Relaxed structures from a DFT study of atomic H adsorbed on Si(111), with one Cl on each top Si atom

They can include metastable forms and reference structures, such as a clean host or a free molecule. Learned potentials proposed many of the starting structures, and made any amorphous part.

A slab (Cl9H10Si54, net moment 1 μB), relaxed in r2SCAN+rVV10 with the first 27 atoms held:
73
Lattice="11.531 0 0 -5.7655 9.9862 0 0 0 28" pbc="T T F"
H 1.921 1.11 5
H 5.765 1.11 5
H 9.609 1.11 5
H 0 4.439 5
H 3.843 4.439 5
H 7.687 4.439 5
H -1.922 7.767 5
H 1.921 7.767 5
H 5.765 7.767 5
Si 1.922 1.11 6.495
Si 5.766 1.11 6.495
Si 9.609 1.11 6.495
Si 0 4.438 6.495
Si 3.844 4.438 6.495
Si 7.687 4.438 6.495
Si -1.922 7.767 6.495
Si 1.922 7.767 6.495
Si 5.766 7.767 6.495
Si 0 0 7.28
Si 3.844 0 7.28
Si 7.687 0 7.28
Si -1.922 3.329 7.28
Si 1.922 3.329 7.28
Si 5.766 3.329 7.28
Si -3.844 6.657 7.28
Si 0 6.657 7.28
Si 3.844 6.657 7.28
Si 0 0.006 9.642
Si -1.918 3.337 9.629
Si 1.918 3.338 9.629
Si 5.766 3.308 9.596
Si -3.839 6.673 9.627
Si 0 6.668 9.627
Si 3.839 6.672 9.627
Si -1.939 9.977 9.645
Si 1.94 9.977 9.645
Si 5.766 5.531 10.32
Si 0.001 2.226 10.428
Si 3.845 2.224 10.393
Si 7.688 2.224 10.393
Si -1.919 5.559 10.413
Si 1.921 5.559 10.413
Si 0.001 8.885 10.423
Si -3.868 8.876 10.481
Si 3.87 8.876 10.481
Si 5.765 5.467 12.616
Si 3.854 2.246 12.736
Si 7.677 2.247 12.736
Si -0.001 2.228 12.788
Si -1.915 5.571 12.767
Si 1.913 5.57 12.767
Si 0.001 8.897 12.781
Si -3.862 8.88 12.868
Si 3.864 8.877 12.868
Si 5.766 1.138 13.53
Si 1.954 1.16 13.549
Si 9.577 1.158 13.548
Si 0 4.453 13.543
Si 3.851 4.47 13.494
Si 7.679 4.47 13.493
Si -1.914 7.782 13.571
Si 1.915 7.781 13.571
Si 5.767 8.091 14.037
H 5.774 6.637 14.388
Cl 5.767 1.149 15.59
Cl 2.115 1.401 15.591
Cl 9.419 1.396 15.591
Cl 0.002 4.489 15.605
Cl 3.937 4.583 15.552
Cl 7.6 4.578 15.553
Cl -1.912 7.777 15.634
Cl 1.915 7.778 15.634
Cl 5.769 8.85 15.958

A slab (Cl9H10Si54, net moment 1 μB), relaxed in r2SCAN+rVV10 with the first 27 atoms held:
73
Lattice="11.531 0 0 -5.7655 9.9862 0 0 0 28" pbc="T T F"
H 1.921 1.11 5
H 5.765 1.11 5
H 9.609 1.11 5
H 0 4.439 5
H 3.843 4.439 5
H 7.687 4.439 5
H -1.922 7.767 5
H 1.921 7.767 5
H 5.765 7.767 5
Si 1.922 1.11 6.495
Si 5.766 1.11 6.495
Si 9.609 1.11 6.495
Si 0 4.438 6.495
Si 3.844 4.438 6.495
Si 7.687 4.438 6.495
Si -1.922 7.767 6.495
Si 1.922 7.767 6.495
Si 5.766 7.767 6.495
Si 0 0 7.28
Si 3.844 0 7.28
Si 7.687 0 7.28
Si -1.922 3.329 7.28
Si 1.922 3.329 7.28
Si 5.766 3.329 7.28
Si -3.844 6.657 7.28
Si 0 6.657 7.28
Si 3.844 6.657 7.28
Si 0.001 0 9.629
Si 3.846 0.001 9.63
Si 7.686 0.001 9.63
Si -1.919 3.33 9.627
Si 1.921 3.33 9.627
Si 5.766 3.327 9.63
Si -3.843 6.657 9.629
Si 0.001 6.655 9.627
Si 3.844 6.657 9.629
Si 0.001 2.219 10.417
Si 3.84 2.221 10.413
Si 7.693 2.221 10.413
Si -1.92 5.548 10.416
Si 1.922 5.548 10.418
Si 5.767 5.547 10.414
Si -3.841 8.877 10.414
Si 0.001 8.871 10.414
Si 3.844 8.877 10.412
Si 0.003 2.22 12.776
Si 3.849 2.218 12.768
Si 7.674 2.217 12.77
Si -1.921 5.549 12.774
Si 1.924 5.548 12.776
Si 5.766 5.548 12.77
Si -3.841 8.876 12.769
Si 0 8.884 12.769
Si 3.844 8.873 12.768
Si 1.93 1.109 13.539
Si 5.761 1.108 13.497
Si 9.602 1.111 13.523
Si 0.001 4.44 13.544
Si 3.848 4.434 13.542
Si 7.688 4.436 13.538
Si -1.917 7.771 13.541
Si 1.919 7.771 13.537
Si 5.769 7.767 13.539
Cl 1.963 1.107 15.604
Cl 9.599 1.109 15.607
Cl 0.003 4.438 15.607
Cl 3.867 4.411 15.604
Cl 7.678 4.413 15.603
Cl -1.902 7.796 15.603
Cl 1.917 7.798 15.602
Cl 5.769 7.769 15.602
H 7.281 1.097 16.558
Cl 6.038 1.117 16.895

A slab (Cl9H10Si54, net moment 1 μB), relaxed in r2SCAN+rVV10 with the first 27 atoms held:
73
Lattice="11.531 0 0 -5.7655 9.9862 0 0 0 28" pbc="T T F"
H 1.921 1.11 5
H 5.765 1.11 5
H 9.609 1.11 5
H 0 4.439 5
H 3.843 4.439 5
H 7.687 4.439 5
H -1.922 7.767 5
H 1.921 7.767 5
H 5.765 7.767 5
Si 1.922 1.11 6.495
Si 5.766 1.11 6.495
Si 9.609 1.11 6.495
Si 0 4.438 6.495
Si 3.844 4.438 6.495
Si 7.687 4.438 6.495
Si -1.922 7.767 6.495
Si 1.922 7.767 6.495
Si 5.766 7.767 6.495
Si 0 0 7.28
Si 3.844 0 7.28
Si 7.687 0 7.28
Si -1.922 3.329 7.28
Si 1.922 3.329 7.28
Si 5.766 3.329 7.28
Si -3.844 6.657 7.28
Si 0 6.657 7.28
Si 3.844 6.657 7.28
Si 0.002 0.001 9.627
Si 3.842 0.001 9.627
Si -1.921 3.328 9.629
Si 1.922 3.326 9.627
Si 5.766 3.328 9.629
Si -3.843 6.657 9.629
Si 0.002 6.658 9.63
Si 3.841 6.658 9.63
Si 1.921 9.984 9.63
Si 0.002 2.219 10.416
Si 3.844 2.218 10.417
Si 7.689 2.218 10.414
Si -1.92 5.548 10.414
Si 1.922 5.542 10.414
Si 5.766 5.548 10.412
Si -3.843 8.876 10.417
Si -0.004 8.878 10.414
Si 3.848 8.878 10.413
Si 0 2.219 12.774
Si 3.845 2.217 12.776
Si 7.687 2.219 12.77
Si -1.92 5.547 12.769
Si 5.765 5.543 12.768
Si 1.921 5.555 12.769
Si -3.842 8.876 12.776
Si 0.005 8.874 12.769
Si 3.828 8.874 12.77
Si 1.922 1.11 13.544
Si 5.769 1.103 13.541
Si 9.608 1.105 13.538
Si 0.004 4.441 13.54
Si 3.839 4.44 13.536
Si 7.69 4.438 13.539
Si -1.914 7.765 13.539
Si 1.916 7.764 13.503
Si 5.756 7.767 13.522
Cl 1.924 1.108 15.607
Cl 5.788 1.08 15.604
Cl 9.598 1.081 15.603
Cl 7.689 4.439 15.602
Cl 0.019 4.466 15.603
Cl 3.838 4.466 15.602
Cl -1.883 7.762 15.604
Cl 5.752 7.765 15.605
H 3.433 7.733 16.561
Cl 2.188 7.742 16.89

A slab (Cl9H10Si54, net moment 1 μB), relaxed in r2SCAN+rVV10 with the first 27 atoms held:
73
Lattice="11.531 0 0 -5.7655 9.9862 0 0 0 28" pbc="T T F"
H 1.921 1.11 5
H 5.765 1.11 5
H 9.609 1.11 5
H 0 4.439 5
H 3.843 4.439 5
H 7.687 4.439 5
H -1.922 7.767 5
H 1.921 7.767 5
H 5.765 7.767 5
Si 1.922 1.11 6.495
Si 5.766 1.11 6.495
Si 9.609 1.11 6.495
Si 0 4.438 6.495
Si 3.844 4.438 6.495
Si 7.687 4.438 6.495
Si -1.922 7.767 6.495
Si 1.922 7.767 6.495
Si 5.766 7.767 6.495
Si 0 0 7.28
Si 3.844 0 7.28
Si 7.687 0 7.28
Si -1.922 3.329 7.28
Si 1.922 3.329 7.28
Si 5.766 3.329 7.28
Si -3.844 6.657 7.28
Si 0 6.657 7.28
Si 3.844 6.657 7.28
Si 0 0 9.628
Si 3.844 0 9.628
Si 7.688 0 9.629
Si -1.922 3.329 9.629
Si 1.922 3.329 9.628
Si 5.766 3.329 9.629
Si -3.844 6.657 9.628
Si 0 6.657 9.628
Si 3.844 6.657 9.628
Si 0.001 2.219 10.415
Si 3.845 2.219 10.415
Si 7.688 2.219 10.415
Si -1.921 5.547 10.415
Si 1.923 5.547 10.415
Si 5.766 5.547 10.415
Si -3.843 8.876 10.415
Si 0.001 8.876 10.415
Si 3.845 8.876 10.415
Si 0 2.219 12.77
Si 3.844 2.219 12.771
Si 7.688 2.219 12.771
Si -1.921 5.548 12.77
Si 1.923 5.547 12.77
Si 5.766 5.547 12.771
Si -3.843 8.876 12.77
Si 0 8.876 12.77
Si 3.844 8.876 12.77
Si 1.923 1.109 13.541
Si 5.766 1.109 13.541
Si 9.61 1.109 13.541
Si 0.001 4.437 13.54
Si 3.845 4.438 13.541
Si 7.689 4.438 13.541
Si -1.921 7.766 13.54
Si 1.923 7.766 13.54
Si 5.767 7.766 13.541
Cl 1.924 1.108 15.603
Cl 5.767 1.107 15.603
Cl 9.611 1.108 15.602
Cl 0.002 4.437 15.602
Cl 3.844 4.438 15.603
Cl 7.691 4.438 15.603
Cl -1.92 7.766 15.603
Cl 1.923 7.765 15.602
Cl 5.768 7.766 15.603
H -0.001 6.656 17.787

A slab (Cl9H10Si54, net moment 1 μB), relaxed in r2SCAN+rVV10 with the first 27 atoms held:
73
Lattice="11.531 0 0 -5.7655 9.9862 0 0 0 28" pbc="T T F"
H 1.921 1.11 5
H 5.765 1.11 5
H 9.609 1.11 5
H 0 4.439 5
H 3.843 4.439 5
H 7.687 4.439 5
H -1.922 7.767 5
H 1.921 7.767 5
H 5.765 7.767 5
Si 1.922 1.11 6.495
Si 5.766 1.11 6.495
Si 9.609 1.11 6.495
Si 0 4.438 6.495
Si 3.844 4.438 6.495
Si 7.687 4.438 6.495
Si -1.922 7.767 6.495
Si 1.922 7.767 6.495
Si 5.766 7.767 6.495
Si 0 0 7.28
Si 3.844 0 7.28
Si 7.687 0 7.28
Si -1.922 3.329 7.28
Si 1.922 3.329 7.28
Si 5.766 3.329 7.28
Si -3.844 6.657 7.28
Si 0 6.657 7.28
Si 3.844 6.657 7.28
Si 7.687 -0.001 9.629
Si -1.922 3.329 9.63
Si 1.924 3.33 9.63
Si 5.765 3.33 9.63
Si -3.841 6.658 9.627
Si -0.002 6.658 9.627
Si 3.844 6.655 9.63
Si -5.765 9.985 9.629
Si -1.922 9.983 9.627
Si 0.002 2.219 10.412
Si 3.844 2.214 10.412
Si 7.688 2.218 10.414
Si -1.921 5.548 10.417
Si 5.771 5.55 10.414
Si 1.918 5.55 10.414
Si -3.843 8.876 10.418
Si 0 8.875 10.417
Si 3.844 8.875 10.414
Si -0.002 2.22 12.768
Si 3.851 2.231 12.769
Si 7.689 2.219 12.77
Si -1.922 5.546 12.775
Si 1.93 5.545 12.769
Si 5.763 5.543 12.769
Si -3.843 8.873 12.778
Si 0.003 8.875 12.774
Si 3.844 8.875 12.769
Si 1.929 1.116 13.523
Si 5.765 1.111 13.538
Si 9.61 1.107 13.539
Si 0.007 4.439 13.536
Si 3.847 4.442 13.497
Si 7.684 4.437 13.541
Si -1.918 7.765 13.544
Si 1.925 7.761 13.541
Si 5.763 7.76 13.54
Cl 1.936 1.125 15.607
Cl 5.751 1.133 15.603
Cl 9.615 1.107 15.602
Cl 0.033 4.429 15.602
Cl 7.656 4.432 15.604
Cl 1.94 7.738 15.603
Cl 5.745 7.732 15.605
Cl -1.919 7.762 15.607
H 3.043 3.177 16.598
Cl 3.715 4.23 16.913
